Relaxed structures from a DFT study of these cases:
- (dimethylamino)trimethylsilane adsorbed on bare tetragonal W2N(001), of the β-Mo2N type
- the reaction SiMe3(NMe2) → C5H14NSi* + H* (by C-H scission, on the surface's metal atoms; SiMe3(NMe2) = (dimethylamino)trimethylsilane) on bare tetragonal W2N(001), of the β-Mo2N type
- the reaction SiMe3(NMe2) → SiMe3* + NMe2* (SiMe3(NMe2) = (dimethylamino)trimethylsilane) on bare tetragonal W2N(001), of the β-Mo2N type

They can include metastable forms and reference structures, such as a clean host or a free molecule. Learned potentials proposed many of the starting structures, and made any amorphous part.

A slab (C5H15N33SiW64), relaxed in r2SCAN+rVV10 with the first 48 atoms held:
118
Lattice="12.1025 0 0 0 12.1025 0 0 0 27.5" pbc="T T F"
W 3.026 0 6
W 9.077 0 6
W 0 3.026 6
W 6.051 3.026 6
W 3.026 6.051 6
W 9.077 6.051 6
W 0 9.077 6
W 6.051 9.077 6
N 4.538 1.513 6.143
N 10.59 1.513 6.143
N 1.513 4.538 6.143
N 7.564 4.538 6.143
N 4.538 7.564 6.143
N 10.59 7.564 6.143
N 1.513 10.59 6.143
N 7.564 10.59 6.143
W 0 0 6.286
W 6.051 0 6.286
W 3.026 3.026 6.286
W 9.077 3.026 6.286
W 0 6.051 6.286
W 6.051 6.051 6.286
W 3.026 9.077 6.286
W 9.077 9.077 6.286
W 1.513 1.513 7.96
W 7.564 1.513 7.96
W 4.538 4.538 7.96
W 10.59 4.538 7.96
W 1.513 7.564 7.96
W 7.564 7.564 7.96
W 4.538 10.59 7.96
W 10.59 10.59 7.96
N 3.026 0 8.103
N 9.077 0 8.103
N 0 3.026 8.103
N 6.051 3.026 8.103
N 3.026 6.051 8.103
N 9.077 6.051 8.103
N 0 9.077 8.103
N 6.051 9.077 8.103
W 4.538 1.513 8.246
W 10.59 1.513 8.246
W 1.513 4.538 8.246
W 7.564 4.538 8.246
W 4.538 7.564 8.246
W 10.59 7.564 8.246
W 1.513 10.59 8.246
W 7.564 10.59 8.246
W 3.034 3.028 10.005
N 1.518 1.532 10.063
N 7.568 1.497 10.072
W 9.09 3.015 10.127
N 4.542 4.527 10.066
N 10.6 4.547 10.081
N 1.525 7.578 10.095
N 7.55 7.558 10.075
W 3.037 9.076 10.064
W 9.069 9.066 10.127
N 4.53 10.581 10.067
N 10.586 10.596 10.063
W 6.039 12.082 10.145
W 0.009 0.031 10.153
W 6.036 6.037 10.156
W 0.025 6.074 10.174
W 3.009 0.021 10.343
W 9.078 0.003 10.338
W 6.072 3.022 10.315
W 3.006 6.041 10.302
W 9.068 6.047 10.332
W 6.057 9.092 10.345
W 12.065 9.074 10.344
W 12.081 2.984 10.355
W 4.533 1.572 11.942
W 1.546 10.568 11.932
W 10.559 1.524 11.973
W 7.579 4.514 11.97
W 1.594 4.553 11.962
W 4.473 7.59 12.023
W 10.55 7.57 11.955
W 7.563 10.576 11.966
W 7.532 1.53 12.075
N 3.025 2.995 12.096
W 10.551 4.51 12.08
W 4.555 4.681 12.11
W 7.576 7.576 12.073
W 10.567 10.569 12.061
W 4.593 10.727 12.076
W 1.421 1.371 12.214
W 1.423 7.377 12.222
N 3.009 9.123 12.175
N 6.148 6.059 12.342
N 6.097 0.038 12.388
N 9.061 2.995 12.373
N 11.979 5.977 12.371
N 9.065 9.082 12.378
N 12.018 12.022 12.376
Si 3.153 6.095 13.724
H 5.077 8.256 14.035
N 1.487 1.586 14.19
H 0.081 8.812 14.229
H 3.537 2.077 14.347
C 0.896 8.073 14.263
H 11.512 1.539 14.533
C 4.408 7.494 14.49
H 1.719 8.562 14.796
C 2.721 1.653 14.949
H 0.536 7.257 14.897
C 0.353 1.379 15.068
H 5.082 6.874 15.084
H 3.743 8.075 15.129
H 3.038 0.656 15.289
H 1.758 4.712 15.261
C 2.569 5.434 15.41
H 0.336 0.359 15.48
H 2.606 2.297 15.83
H 0.379 2.084 15.909
H 3.391 4.914 15.909
H 2.206 6.227 16.067
